Relaxed structures: P4/mmm TiAlN2(001) [rock salt (100)] on Fm-3m VN(100)

1 cell of TiAlN2(001) on 1 of VN(100), with [010] along [011]; the film is strained by −0.8% and −0.8% in the plane and +1.0% along its normal. The learned potential PET-MAD placed the film on the substrate, for up to three pairs of terminations. DFT then relaxed up to 6 Å on each side of the interface, with the rest of the substrate held and the rest of the film rigid, and the same atoms of each slab alone.

The strained slab of P4/mmm TiAlN2(001) [rock salt (100)] alone (3 Al, 6 N and 3 Ti atoms), relaxed in r2SCAN+rVV10:
12
Lattice="2.8987 0 0 0 2.8987 0 0 0 24" pbc="T T F"
Ti 1.453 1.432 6.728
N 0.004 2.882 6.687
N 1.453 1.432 8.783
Al 0.004 2.882 8.789
Ti 1.453 1.432 10.895
N 0.004 2.882 10.89
N 1.453 1.432 12.995
Al 0.004 2.882 12.995
Ti 1.453 1.432 15.091
N 0.004 2.881 15.087
Al 0.003 2.884 17.178
N 1.449 1.433 17.265

The interface (3 Al, 12 N, 3 Ti and 6 V atoms), relaxed in r2SCAN+rVV10:
24
Lattice="2.8987 0 0 0 2.8987 0 0 0 35.84" pbc="T T F"
N 0.005 0.003 6.518
V 1.45 1.45 6.767
V 0.002 2.895 8.568
N 1.453 1.447 8.679
N 0 0 10.714
V 1.449 1.449 10.714
V 0.005 2.801 12.706
N 1.452 1.388 12.783
N 2.894 2.898 14.743
V 1.439 1.501 14.963
V 0.027 2.481 16.703
N 1.472 1.088 16.993
Al 1.471 1.075 18.907
N 0.022 2.525 19.01
N 1.471 1.068 21.139
Ti 0.021 2.518 21.079
Al 1.47 1.065 23.207
N 0.021 2.515 23.23
N 1.47 1.064 25.33
Ti 0.021 2.514 25.33
Al 1.471 1.065 27.42
N 0.019 2.514 27.42
Ti 0.019 2.514 29.438
N 1.469 1.065 29.495

The strained slab of P4/mmm TiAlN2(001) [rock salt (100)] alone (3 Al, 6 N and 3 Ti atoms), relaxed in r2SCAN+rVV10:
12
Lattice="2.8987 0 0 0 2.8987 0 0 0 24" pbc="T T F"
N 0.011 2.431 6.696
Al 1.461 0.982 6.801
N 1.461 0.982 8.877
Ti 0.012 2.431 8.875
Al 1.462 0.982 10.986
N 0.012 2.431 11.001
N 1.462 0.981 13.098
Ti 0.012 2.431 13.098
Al 1.462 0.982 15.187
N 0.011 2.431 15.187
Ti 0.011 2.431 17.205
N 1.46 0.982 17.262
